Relaxed structures from a DFT study of an adatom of Sb on free-standing monolayer GaS

They can include metastable forms and reference structures, such as a clean host or a free molecule. Learned potentials proposed many of the starting structures, and made any amorphous part.

A slab (Ga72S72Sb, charge +2, net moment 1 μB), relaxed in r2SCAN+rVV10:
145
Lattice="21.4627 0 0 -10.7314 18.5873 0 0 0 21" pbc="T T F"
S 0.031 2.082 7.347
S 17.89 2.099 7.326
S 5.31 17.522 7.291
S 8.976 17.54 7.325
S 3.597 2.066 7.398
S 7.162 2.064 7.411
S 10.731 2.066 7.409
S 14.303 2.072 7.406
S -1.782 5.188 7.379
S 1.8 5.179 7.396
S 5.373 5.166 7.407
S 8.945 5.164 7.411
S 12.518 5.166 7.412
S 16.094 5.166 7.429
S -3.58 8.263 7.414
S 0.001 8.267 7.41
S 3.58 8.268 7.408
S 7.157 8.262 7.41
S 10.733 8.261 7.414
S 14.308 8.26 7.417
S -5.369 11.358 7.42
S -1.794 11.358 7.416
S 1.784 11.356 7.41
S 5.367 11.359 7.407
S 8.945 11.356 7.413
S 12.519 11.359 7.419
S 3.562 14.442 7.392
S 7.158 14.449 7.407
S -7.154 14.454 7.418
S -3.581 14.454 7.419
S -0.011 14.451 7.409
S 10.733 14.452 7.432
S -8.918 17.547 7.385
S 1.768 17.549 7.394
S -5.359 17.552 7.415
S -1.794 17.552 7.413
Ga 7.124 18.568 8.215
Ga 0.029 0.014 8.378
Ga -1.761 3.117 8.376
Ga 1.825 3.119 8.446
Ga 16.103 3.091 8.423
Ga 5.344 15.476 8.428
Ga 8.941 15.498 8.424
Ga 3.555 18.575 8.428
Ga 3.599 0.007 8.476
Ga 7.159 0.003 8.492
Ga 10.716 0.002 8.483
Ga 5.385 3.107 8.483
Ga 8.942 3.103 8.487
Ga 12.498 3.11 8.482
Ga -3.569 6.209 8.476
Ga 0.016 6.211 8.471
Ga 3.595 6.208 8.481
Ga 7.159 6.198 8.486
Ga 10.723 6.2 8.489
Ga 14.288 6.207 8.492
Ga -5.369 9.297 8.493
Ga -1.787 9.298 8.489
Ga 1.793 9.296 8.487
Ga 5.37 9.29 8.485
Ga 8.942 9.284 8.488
Ga 12.516 9.291 8.491
Ga -7.153 12.387 8.495
Ga -3.579 12.391 8.495
Ga -0.005 12.388 8.489
Ga 3.571 12.377 8.481
Ga 7.153 12.365 8.482
Ga 10.732 12.368 8.494
Ga -8.926 15.489 8.481
Ga -5.361 15.488 8.494
Ga -1.794 15.487 8.492
Ga 1.772 15.48 8.471
Ga 7.011 18.5 10.619
Ga 0.13 0.077 10.811
Ga -1.656 3.173 10.808
Ga 3.607 0.012 10.918
Ga 7.158 0.003 10.932
Ga 10.714 0.001 10.922
Ga 1.87 3.145 10.89
Ga 5.391 3.109 10.923
Ga 8.937 3.104 10.928
Ga 12.473 3.114 10.923
Ga 15.94 3.168 10.884
Ga -3.573 6.202 10.911
Ga 0.025 6.216 10.913
Ga 3.6 6.212 10.921
Ga 7.159 6.198 10.927
Ga 10.719 6.2 10.93
Ga 14.277 6.216 10.932
Ga -5.368 9.295 10.932
Ga -1.788 9.295 10.928
Ga 1.794 9.295 10.927
Ga 5.368 9.285 10.926
Ga 8.941 9.28 10.93
Ga 12.515 9.29 10.933
Ga 7.145 12.342 10.922
Ga -7.154 12.389 10.934
Ga -3.579 12.39 10.934
Ga -0.005 12.387 10.929
Ga 3.569 12.375 10.919
Ga 10.734 12.354 10.934
Ga 8.926 15.319 10.886
Ga 5.338 15.447 10.871
Ga -8.935 15.489 10.916
Ga -5.364 15.489 10.933
Ga -1.794 15.487 10.931
Ga 1.773 15.479 10.91
Ga 3.528 18.585 10.871
S 17.951 1.986 11.826
S 8.907 17.651 11.831
S 0.036 2.086 11.948
S 5.376 17.56 11.921
S 14.288 2.047 11.993
S 3.592 2.073 11.997
S 7.159 2.067 12.01
S 10.725 2.061 12.008
S -1.78 5.14 11.982
S 1.802 5.173 11.994
S 5.37 5.166 12.004
S 8.942 5.163 12.009
S 12.513 5.162 12.012
S 16.096 5.155 12.002
S -3.576 8.244 12.003
S 0.001 8.256 12.004
S 3.58 8.264 12.007
S 7.153 8.26 12.008
S 10.73 8.26 12.011
S 14.308 8.261 12.016
S -5.369 11.356 12.012
S -1.79 11.354 12.009
S 1.788 11.358 12.006
S 5.359 11.354 12.007
S 8.938 11.352 12.013
S 12.52 11.357 12.017
S 7.128 14.447 11.992
S -7.168 14.465 12.008
S -3.582 14.457 12.011
S 0.002 14.457 12.003
S 3.579 14.46 11.984
S 10.724 14.459 12.005
S -8.959 17.574 11.986
S -5.369 17.558 12.009
S -1.789 17.553 12.009
S 1.793 17.553 11.984
Sb 18.811 0.539 13.709

A slab (Ga72S72Sb, net moment 1 μB), relaxed in r2SCAN+rVV10:
145
Lattice="21.4627 0 0 -10.7314 18.5873 0 0 0 21" pbc="T T F"
S -0.001 2.069 7.044
S 3.576 2.064 7.048
S 7.152 2.064 7.045
S 10.729 2.065 7.04
S 14.308 2.065 7.041
S 17.886 2.079 7.022
S 1.788 5.163 7.045
S 5.364 5.162 7.045
S 8.942 5.163 7.042
S 12.52 5.164 7.039
S 16.098 5.17 7.036
S -3.576 8.262 7.045
S -0.001 8.259 7.047
S 3.575 8.259 7.046
S 7.153 8.26 7.042
S 10.732 8.261 7.04
S 14.31 8.262 7.042
S -5.365 11.36 7.046
S -1.789 11.358 7.047
S 1.787 11.357 7.045
S 5.362 11.355 7.041
S 8.942 11.359 7.044
S 12.525 11.357 7.039
S 7.143 14.448 7.019
S -3.579 14.457 7.047
S -0.002 14.456 7.044
S 3.575 14.455 7.044
S 10.743 14.451 7.026
S 5.352 17.549 7.016
S -8.94 17.551 7.045
S -5.366 17.554 7.046
S -1.792 17.554 7.045
S 1.783 17.554 7.039
S -1.787 5.159 7.054
S -7.158 14.46 7.057
S 8.936 17.551 7.066
Ga 0.005 0.003 8.104
Ga 3.58 0 8.123
Ga 7.153 0 8.12
Ga 10.729 0 8.116
Ga 17.856 0.016 8.089
Ga 1.79 3.101 8.123
Ga 5.366 3.098 8.121
Ga 8.942 3.098 8.116
Ga 12.518 3.099 8.113
Ga 16.096 3.105 8.111
Ga 19.67 3.092 8.125
Ga -3.579 6.197 8.119
Ga 0.001 6.195 8.123
Ga 3.577 6.195 8.12
Ga 7.154 6.195 8.117
Ga 10.732 6.196 8.114
Ga 14.309 6.196 8.115
Ga -5.366 9.294 8.119
Ga -1.789 9.294 8.121
Ga 1.788 9.293 8.12
Ga 5.365 9.291 8.118
Ga 8.943 9.291 8.115
Ga 12.52 9.293 8.116
Ga -7.154 12.389 8.121
Ga -3.577 12.391 8.121
Ga -0.001 12.391 8.12
Ga 3.576 12.389 8.117
Ga 7.15 12.39 8.113
Ga 10.736 12.388 8.114
Ga -5.365 15.491 8.124
Ga -1.79 15.489 8.12
Ga 1.786 15.49 8.116
Ga 5.368 15.491 8.106
Ga 8.941 15.458 8.092
Ga 12.512 15.489 8.128
Ga 3.574 18.585 8.11
Ga 0.071 0.04 10.539
Ga 14.307 -0.001 10.55
Ga 17.822 0.057 10.523
Ga 12.519 3.099 10.55
Ga 16.103 3.095 10.549
Ga 8.961 15.404 10.526
Ga 5.376 15.498 10.546
Ga 7.155 0 10.558
Ga 10.731 0 10.553
Ga 1.789 3.102 10.561
Ga 5.366 3.098 10.557
Ga 8.943 3.098 10.554
Ga 19.668 3.087 10.568
Ga 0.001 6.195 10.559
Ga 3.578 6.196 10.557
Ga 7.155 6.195 10.554
Ga 10.732 6.196 10.552
Ga 14.309 6.194 10.552
Ga 17.883 6.194 10.557
Ga -5.366 9.293 10.557
Ga -1.789 9.293 10.559
Ga 1.788 9.294 10.558
Ga 5.366 9.292 10.555
Ga 8.943 9.292 10.552
Ga 12.519 9.294 10.553
Ga -3.577 12.391 10.559
Ga 0 12.392 10.557
Ga 3.579 12.391 10.554
Ga 7.152 12.391 10.552
Ga 10.732 12.396 10.552
Ga 14.307 12.39 10.558
Ga -5.365 15.49 10.561
Ga -1.788 15.489 10.558
Ga 1.79 15.49 10.553
Ga 12.507 15.488 10.571
Ga -7.15 18.585 10.562
S 8.939 17.554 11.532
S 3.578 2.066 11.631
S 7.156 2.066 11.63
S 10.732 2.066 11.627
S 14.308 2.065 11.619
S -1.789 5.16 11.629
S 1.79 5.165 11.635
S 5.367 5.163 11.631
S 8.944 5.163 11.627
S 12.52 5.163 11.625
S 16.096 5.161 11.627
S -3.577 8.26 11.631
S 0 8.261 11.633
S 3.578 8.261 11.631
S 7.155 8.26 11.628
S 10.731 8.26 11.627
S 14.307 8.26 11.627
S -5.366 11.358 11.632
S -1.788 11.359 11.632
S 1.79 11.361 11.631
S 5.366 11.358 11.629
S 8.943 11.358 11.621
S 12.518 11.358 11.629
S -7.157 14.458 11.631
S -3.577 14.456 11.633
S 0.003 14.457 11.63
S 3.586 14.462 11.619
S 7.157 14.456 11.633
S -5.363 17.555 11.636
S -1.787 17.555 11.63
S 1.789 17.555 11.626
S 5.367 17.559 11.633
S 0.004 2.068 11.652
S 17.879 2.07 11.659
S 10.732 14.448 11.662
S -8.938 17.556 11.654
Sb 9.14 17.655 13.984

A slab (Ga72S72Sb, charge +1, net moment 2 μB), relaxed in r2SCAN+rVV10:
145
Lattice="21.4627 0 0 -10.7314 18.5873 0 0 0 21" pbc="T T F"
S 0.006 2.085 7.065
S 3.583 2.069 7.1
S 7.157 2.066 7.104
S 10.729 2.067 7.103
S 14.303 2.069 7.096
S 17.88 2.084 7.067
S -1.788 5.171 7.097
S 1.793 5.17 7.1
S 5.368 5.165 7.104
S 8.943 5.163 7.106
S 12.518 5.165 7.103
S 16.094 5.17 7.097
S -3.577 8.264 7.104
S 0.001 8.264 7.104
S 3.577 8.261 7.105
S 7.154 8.258 7.105
S 10.732 8.258 7.104
S 14.309 8.261 7.104
S -5.363 11.357 7.104
S -1.788 11.359 7.106
S 1.787 11.357 7.104
S 5.362 11.352 7.099
S 8.943 11.352 7.101
S 12.524 11.352 7.1
S 7.14 14.442 7.067
S 10.746 14.441 7.067
S -7.147 14.453 7.098
S -3.575 14.455 7.104
S -0.002 14.455 7.103
S 3.57 14.452 7.095
S -8.922 17.55 7.067
S -5.358 17.554 7.099
S -1.789 17.554 7.103
S 1.781 17.555 7.097
S 5.346 17.55 7.066
S 8.943 17.554 7.087
Ga 0.025 0.015 8.087
Ga 17.861 0.014 8.087
Ga -1.788 3.105 8.145
Ga -8.936 15.486 8.146
Ga 5.359 15.485 8.144
Ga 8.943 15.46 8.088
Ga 3.592 0.003 8.162
Ga 7.16 0.003 8.178
Ga 10.726 0.003 8.176
Ga 14.295 0.004 8.159
Ga 1.798 3.109 8.162
Ga 5.375 3.103 8.177
Ga 8.943 3.101 8.18
Ga 12.512 3.103 8.175
Ga 16.087 3.109 8.16
Ga -3.581 6.202 8.173
Ga 0.004 6.202 8.174
Ga 3.583 6.199 8.179
Ga 7.157 6.194 8.181
Ga 10.729 6.194 8.18
Ga 14.303 6.199 8.177
Ga -5.366 9.293 8.18
Ga -1.788 9.295 8.181
Ga 1.789 9.293 8.18
Ga 5.366 9.287 8.179
Ga 8.943 9.282 8.178
Ga 12.52 9.286 8.178
Ga -7.15 12.385 8.174
Ga -3.575 12.391 8.18
Ga -0.001 12.391 8.18
Ga 3.574 12.385 8.173
Ga 7.149 12.377 8.163
Ga 10.735 12.378 8.163
Ga -5.358 15.489 8.174
Ga -1.788 15.49 8.179
Ga 1.782 15.49 8.171
Ga 0.141 0.081 10.518
Ga 17.748 0.079 10.516
Ga 8.945 15.328 10.518
Ga 3.609 0.008 10.604
Ga 7.163 0.004 10.616
Ga 10.724 0.004 10.614
Ga 14.278 0.009 10.601
Ga -1.787 3.106 10.583
Ga 1.812 3.12 10.604
Ga 5.378 3.104 10.616
Ga 8.943 3.101 10.619
Ga 12.509 3.104 10.613
Ga 16.074 3.12 10.602
Ga -3.58 6.201 10.611
Ga 0.003 6.201 10.611
Ga 3.585 6.2 10.617
Ga 7.157 6.194 10.62
Ga 10.729 6.194 10.619
Ga 14.302 6.2 10.615
Ga -5.365 9.293 10.618
Ga -1.788 9.295 10.619
Ga 1.789 9.293 10.619
Ga 5.366 9.285 10.617
Ga 8.944 9.28 10.616
Ga 12.521 9.284 10.617
Ga -7.15 12.386 10.612
Ga -3.575 12.391 10.618
Ga -0.001 12.391 10.618
Ga 3.574 12.386 10.611
Ga 7.147 12.361 10.605
Ga 10.74 12.36 10.605
Ga -8.934 15.483 10.585
Ga -5.359 15.489 10.612
Ga -1.788 15.489 10.618
Ga 1.783 15.489 10.609
Ga 5.358 15.485 10.583
S 8.943 17.555 11.451
S 0.003 2.065 11.675
S 3.58 2.066 11.684
S 7.156 2.065 11.695
S 10.731 2.065 11.693
S 14.307 2.066 11.682
S 17.883 2.065 11.671
S -1.788 5.151 11.677
S 1.79 5.165 11.69
S 5.367 5.163 11.695
S 8.944 5.163 11.697
S 12.52 5.163 11.694
S 16.096 5.165 11.689
S -3.576 8.258 11.693
S 0 8.258 11.693
S 3.578 8.261 11.695
S 7.155 8.26 11.695
S 10.732 8.26 11.695
S 14.309 8.26 11.694
S -5.367 11.36 11.693
S -1.788 11.359 11.695
S 1.791 11.361 11.693
S 5.365 11.357 11.691
S 8.943 11.357 11.685
S 12.521 11.356 11.691
S -7.164 14.463 11.679
S -3.579 14.458 11.693
S 0.004 14.458 11.692
S 3.588 14.463 11.677
S 7.157 14.455 11.674
S 10.731 14.454 11.676
S -8.941 17.556 11.674
S -5.362 17.555 11.691
S -1.788 17.555 11.694
S 1.787 17.555 11.688
S 5.365 17.557 11.671
Sb 8.938 17.553 13.935

A slab (Ga72S72Sb, charge +2, net moment 1 μB), relaxed in HSE06:
145
Lattice="21.5908 0 0 -10.7954 18.6982 0 0 0 21" pbc="T T F"
S 0.03 2.095 7.342
S 17.996 2.113 7.335
S 5.341 17.626 7.291
S 9.027 17.644 7.333
S 3.619 2.08 7.387
S 7.206 2.079 7.398
S 10.796 2.081 7.404
S 14.388 2.086 7.414
S -1.795 5.22 7.38
S 1.812 5.211 7.387
S 5.408 5.2 7.395
S 9.001 5.198 7.407
S 12.593 5.199 7.418
S 16.187 5.197 7.439
S -3.604 8.311 7.414
S 0.001 8.318 7.401
S 3.604 8.318 7.398
S 7.203 8.313 7.407
S 10.798 8.311 7.42
S 14.391 8.308 7.425
S -5.404 11.423 7.419
S -1.806 11.424 7.407
S 1.796 11.424 7.4
S 5.401 11.426 7.404
S 9 11.422 7.417
S 12.592 11.425 7.424
S -7.199 14.538 7.413
S -3.604 14.539 7.406
S -0.01 14.537 7.397
S 3.585 14.529 7.389
S 7.2 14.533 7.411
S 10.795 14.536 7.435
S -8.971 17.65 7.378
S -5.391 17.657 7.401
S -1.803 17.658 7.4
S 1.78 17.656 7.39
Ga 7.163 18.678 8.207
Ga 0.034 0.016 8.365
Ga -1.768 3.138 8.369
Ga 1.838 3.139 8.43
Ga 16.197 3.111 8.425
Ga 5.375 15.568 8.421
Ga 8.993 15.587 8.419
Ga 3.576 18.686 8.423
Ga 3.623 0.008 8.455
Ga 7.202 0.004 8.468
Ga 10.779 0.003 8.466
Ga 5.42 3.128 8.46
Ga 8.994 3.123 8.471
Ga 12.568 3.131 8.478
Ga -3.591 6.248 8.472
Ga 3.619 6.246 8.461
Ga 7.203 6.236 8.472
Ga 10.786 6.237 8.484
Ga 14.371 6.245 8.494
Ga 0.019 6.25 8.456
Ga 5.403 9.344 8.471
Ga 8.996 9.339 8.484
Ga 12.59 9.346 8.491
Ga -1.798 9.354 8.474
Ga 1.805 9.351 8.468
Ga 16.189 9.352 8.488
Ga 3.592 12.45 8.466
Ga 7.196 12.435 8.476
Ga 10.795 12.439 8.492
Ga -3.601 12.464 8.478
Ga -0.006 12.461 8.469
Ga 14.394 12.461 8.487
Ga -8.979 15.58 8.469
Ga -5.393 15.58 8.473
Ga -1.806 15.579 8.469
Ga 1.781 15.572 8.455
Ga 7.043 18.615 10.635
Ga 0.14 0.085 10.822
Ga -1.659 3.195 10.826
Ga 3.633 0.013 10.921
Ga 7.202 0.005 10.931
Ga 10.776 0.002 10.929
Ga 5.426 3.131 10.924
Ga 8.988 3.124 10.935
Ga 12.54 3.136 10.942
Ga 1.885 3.166 10.898
Ga 16.023 3.193 10.911
Ga -3.595 6.242 10.931
Ga 7.202 6.236 10.936
Ga 10.781 6.238 10.949
Ga 0.029 6.257 10.922
Ga 3.625 6.251 10.924
Ga 5.4 9.339 10.935
Ga 8.993 9.334 10.948
Ga -1.798 9.352 10.937
Ga 1.806 9.352 10.932
Ga 3.591 12.448 10.928
Ga 7.186 12.408 10.941
Ga -3.6 12.465 10.941
Ga -0.005 12.461 10.932
Ga 8.977 15.394 10.904
Ga 5.369 15.54 10.889
Ga -8.987 15.581 10.929
Ga -5.395 15.581 10.936
Ga -1.806 15.579 10.932
Ga 1.781 15.571 10.917
Ga 3.547 18.694 10.89
Ga 14.358 6.255 10.958
Ga 12.588 9.346 10.956
Ga -5.4 9.351 10.951
Ga 10.797 12.423 10.957
Ga -7.197 12.463 10.95
S 8.957 17.768 11.841
S 18.068 1.989 11.85
S 5.407 17.665 11.937
S 0.042 2.102 11.959
S 3.618 2.087 11.992
S 7.2 2.078 12.004
S 10.782 2.072 12.013
S 14.364 2.059 12.007
S -1.785 5.176 11.988
S 1.817 5.206 11.992
S 5.403 5.197 12.001
S 8.992 5.193 12.013
S 12.582 5.194 12.028
S 16.191 5.19 12.02
S -3.595 8.297 12.011
S 0.003 8.309 12.003
S 3.601 8.313 12.005
S 7.194 8.307 12.012
S 10.792 8.309 12.024
S 14.393 8.313 12.031
S -5.399 11.427 12.017
S -1.8 11.423 12.007
S 1.797 11.426 12.003
S 5.387 11.419 12.013
S 8.989 11.417 12.027
S 12.596 11.425 12.03
S -3.603 14.544 12.006
S -0.002 14.542 11.998
S 3.595 14.544 11.986
S 7.167 14.528 12.005
S 10.79 14.544 12.017
S -7.208 14.553 12.01
S -9.006 17.68 11.987
S -5.398 17.663 12.002
S -1.802 17.658 12.003
S 1.798 17.656 11.986
Sb 18.934 0.534 13.709

A slab (Ga72S72Sb, charge +1, net moment 2 μB), relaxed in HSE06:
145
Lattice="21.5908 0 0 -10.7954 18.6982 0 0 0 21" pbc="T T F"
S 0.004 2.092 7.041
S 17.987 2.092 7.041
S 7.186 14.532 7.041
S 10.806 14.532 7.04
S -8.981 17.656 7.041
S 5.382 17.656 7.041
S 3.602 2.08 7.06
S 7.198 2.078 7.057
S 10.794 2.078 7.058
S 14.39 2.08 7.06
S -1.8 5.198 7.059
S 1.802 5.198 7.058
S 5.399 5.195 7.057
S 8.996 5.194 7.057
S 12.593 5.195 7.058
S 16.19 5.198 7.058
S -3.599 8.311 7.059
S 0 8.311 7.059
S 3.598 8.31 7.058
S 7.197 8.309 7.057
S 10.795 8.309 7.057
S 14.394 8.31 7.058
S -5.397 11.426 7.059
S -1.799 11.427 7.059
S 1.798 11.426 7.059
S 5.396 11.423 7.058
S 8.996 11.422 7.059
S 12.596 11.423 7.058
S -7.194 14.541 7.058
S -3.598 14.543 7.059
S -0.001 14.543 7.059
S 3.595 14.541 7.058
S -5.393 17.66 7.058
S -1.799 17.66 7.058
S 1.795 17.66 7.058
S 8.996 17.66 7.062
Ga 0.021 0.013 8.058
Ga 3.613 0.005 8.117
Ga 7.202 0.004 8.124
Ga 10.79 0.004 8.124
Ga 14.379 0.005 8.118
Ga 17.97 0.013 8.059
Ga -1.8 3.124 8.107
Ga 1.81 3.127 8.117
Ga 5.407 3.122 8.124
Ga 8.996 3.119 8.124
Ga 12.585 3.122 8.124
Ga 16.181 3.127 8.118
Ga -3.602 6.239 8.123
Ga 0.003 6.239 8.123
Ga 3.604 6.236 8.124
Ga 7.199 6.231 8.124
Ga 10.793 6.231 8.124
Ga 14.388 6.236 8.124
Ga -5.398 9.349 8.125
Ga 1.799 9.349 8.125
Ga 5.398 9.342 8.124
Ga 8.996 9.338 8.123
Ga 12.594 9.342 8.124
Ga -1.799 9.351 8.124
Ga -7.194 12.459 8.123
Ga -3.597 12.465 8.124
Ga -0.002 12.465 8.124
Ga 3.595 12.459 8.123
Ga 7.193 12.45 8.117
Ga 10.799 12.45 8.117
Ga -8.99 15.578 8.106
Ga -5.391 15.582 8.123
Ga -1.799 15.582 8.125
Ga 1.792 15.582 8.123
Ga 5.39 15.578 8.107
Ga 8.996 15.557 8.058
Ga 0.136 0.079 10.514
Ga 17.855 0.079 10.514
Ga 8.996 15.424 10.514
Ga 3.631 0.01 10.583
Ga 7.205 0.005 10.586
Ga 10.787 0.005 10.586
Ga 14.36 0.01 10.583
Ga -1.799 3.128 10.568
Ga 1.824 3.14 10.583
Ga 5.411 3.124 10.586
Ga 8.996 3.12 10.587
Ga 12.581 3.124 10.586
Ga 16.167 3.14 10.583
Ga -3.602 6.239 10.584
Ga 0.003 6.239 10.584
Ga 3.606 6.238 10.586
Ga 7.199 6.231 10.586
Ga 10.792 6.231 10.586
Ga 14.385 6.238 10.586
Ga -5.398 9.349 10.587
Ga 1.799 9.349 10.587
Ga 5.397 9.34 10.586
Ga 8.996 9.334 10.586
Ga 12.595 9.34 10.586
Ga -1.799 9.351 10.586
Ga 7.189 12.432 10.583
Ga 10.803 12.432 10.583
Ga -7.194 12.46 10.584
Ga -3.597 12.465 10.586
Ga -0.002 12.465 10.586
Ga 3.595 12.46 10.584
Ga -8.987 15.576 10.568
Ga -5.391 15.582 10.584
Ga -1.8 15.582 10.587
Ga 1.792 15.582 10.584
Ga 5.388 15.576 10.568
S 8.996 17.659 11.471
S 0.005 2.084 11.649
S 17.987 2.084 11.649
S -1.799 5.187 11.646
S -7.203 14.547 11.646
S 3.604 14.546 11.646
S 7.194 14.535 11.649
S 10.798 14.535 11.649
S -8.988 17.661 11.649
S 5.389 17.661 11.65
S 3.604 2.081 11.652
S 7.199 2.079 11.656
S 10.793 2.079 11.656
S 14.388 2.081 11.653
S 1.802 5.199 11.656
S 5.399 5.196 11.656
S 8.996 5.194 11.655
S 12.592 5.196 11.656
S 16.19 5.2 11.656
S -3.598 8.31 11.654
S -0.001 8.31 11.654
S 3.598 8.31 11.656
S 7.196 8.308 11.656
S 10.795 8.308 11.656
S 14.394 8.311 11.656
S -5.398 11.428 11.654
S -1.799 11.427 11.654
S 1.8 11.428 11.654
S 5.394 11.421 11.655
S 8.996 11.42 11.652
S 12.598 11.421 11.655
S -3.6 14.543 11.654
S 0.001 14.543 11.654
S -5.392 17.659 11.656
S -1.8 17.659 11.656
S 1.793 17.659 11.656
Sb 8.997 17.657 13.96

A slab (Ga72S72Sb, charge -1, net moment 2 μB), relaxed in r2SCAN+rVV10:
145
Lattice="21.4627 0 0 -10.7314 18.5873 0 0 0 21" pbc="T T F"
S 17.886 2.043 6.51
S 3.573 2.067 6.537
S 7.155 2.065 6.538
S 10.737 2.067 6.537
S 1.789 5.158 6.538
S 5.366 5.163 6.536
S 8.943 5.163 6.536
S 12.521 5.159 6.537
S -3.577 8.264 6.532
S 0.001 8.262 6.532
S 3.578 8.261 6.539
S 7.155 8.262 6.537
S 10.732 8.262 6.539
S 14.309 8.262 6.532
S -5.365 11.359 6.536
S -1.788 11.359 6.536
S 1.789 11.358 6.532
S 5.371 11.363 6.539
S 8.939 11.363 6.54
S 12.522 11.358 6.533
S -7.152 14.456 6.534
S -3.577 14.457 6.536
S -0.001 14.456 6.533
S -5.364 17.554 6.531
S -1.789 17.554 6.531
S 5.389 17.567 6.518
S 8.923 17.566 6.513
S -0.01 2.059 6.557
S 14.32 2.059 6.557
S -1.784 5.163 6.551
S 16.094 5.162 6.552
S 3.58 14.455 6.552
S 7.155 14.47 6.558
S 10.729 14.455 6.552
S -8.941 17.558 6.551
S 1.79 17.558 6.551
Ga 3.574 -0.001 7.609
Ga 10.737 -0.001 7.608
Ga 1.769 3.086 7.613
Ga 5.36 3.095 7.608
Ga 8.949 3.095 7.608
Ga 12.54 3.087 7.613
Ga 16.163 3.058 7.592
Ga 19.609 3.058 7.592
Ga -3.576 6.192 7.609
Ga -0.002 6.193 7.609
Ga 3.572 6.192 7.609
Ga 7.155 6.196 7.609
Ga 10.738 6.192 7.609
Ga 14.312 6.193 7.609
Ga -5.364 9.291 7.607
Ga -1.789 9.29 7.607
Ga 1.785 9.296 7.607
Ga 5.367 9.301 7.61
Ga 8.943 9.301 7.61
Ga 12.525 9.296 7.607
Ga -7.156 12.394 7.608
Ga -3.576 12.391 7.608
Ga 0.003 12.394 7.607
Ga 3.579 12.396 7.61
Ga 7.155 12.416 7.615
Ga 10.731 12.396 7.61
Ga -8.946 15.492 7.611
Ga -5.368 15.49 7.607
Ga -1.785 15.49 7.607
Ga 1.793 15.492 7.61
Ga 5.368 15.565 7.595
Ga 8.942 15.566 7.593
Ga -3.576 18.583 7.606
Ga 3.644 18.551 7.594
Ga 10.666 18.55 7.592
Ga 17.891 0.005 8.094
Ga 3.58 -0.001 10.041
Ga 10.73 -0.002 10.041
Ga 14.342 0.007 10.039
Ga 21.43 0.008 10.037
Ga 1.783 3.094 10.049
Ga 5.362 3.096 10.045
Ga 8.947 3.096 10.045
Ga 12.526 3.095 10.049
Ga 16.111 3.062 10.037
Ga 19.66 3.062 10.037
Ga 0 6.198 10.041
Ga 3.574 6.194 10.046
Ga 7.155 6.196 10.045
Ga 10.735 6.194 10.046
Ga 14.309 6.198 10.041
Ga 17.886 6.19 10.045
Ga -5.364 9.291 10.045
Ga -1.79 9.29 10.045
Ga 1.785 9.296 10.044
Ga 5.366 9.298 10.047
Ga 8.943 9.298 10.047
Ga 12.525 9.296 10.044
Ga -7.156 12.394 10.046
Ga -3.577 12.391 10.044
Ga 0.002 12.394 10.045
Ga 3.575 12.391 10.043
Ga 10.734 12.39 10.043
Ga -5.369 15.49 10.045
Ga -1.785 15.49 10.045
Ga 1.795 15.492 10.046
Ga 5.388 15.517 10.04
Ga 8.92 15.515 10.038
Ga 12.514 15.493 10.046
Ga -3.576 18.583 10.043
Ga 7.155 12.399 10.052
S -0.001 2.065 11.13
S 3.579 2.065 11.122
S 7.155 2.064 11.115
S 10.73 2.065 11.122
S 14.309 2.066 11.13
S -1.777 5.166 11.102
S 1.79 5.164 11.122
S 5.367 5.163 11.119
S 8.943 5.163 11.119
S 12.519 5.165 11.122
S 16.087 5.166 11.102
S -3.577 8.263 11.121
S 0.001 8.264 11.121
S 3.576 8.262 11.117
S 7.155 8.26 11.12
S 10.733 8.262 11.117
S 14.309 8.264 11.121
S -5.365 11.359 11.117
S -1.788 11.359 11.116
S 1.786 11.356 11.121
S 5.365 11.358 11.123
S 8.945 11.357 11.124
S 12.524 11.356 11.122
S 3.579 14.445 11.105
S 10.729 14.445 11.105
S -7.153 14.457 11.121
S -3.577 14.456 11.116
S -0.001 14.456 11.121
S 7.155 14.458 11.132
S -8.933 17.563 11.104
S -5.361 17.554 11.121
S -1.792 17.553 11.12
S 1.78 17.562 11.104
S 17.886 2.248 11.297
S 5.206 17.463 11.295
S 9.106 17.461 11.293
Ga 7.157 18.584 11.875
Sb 7.157 18.58 14.49
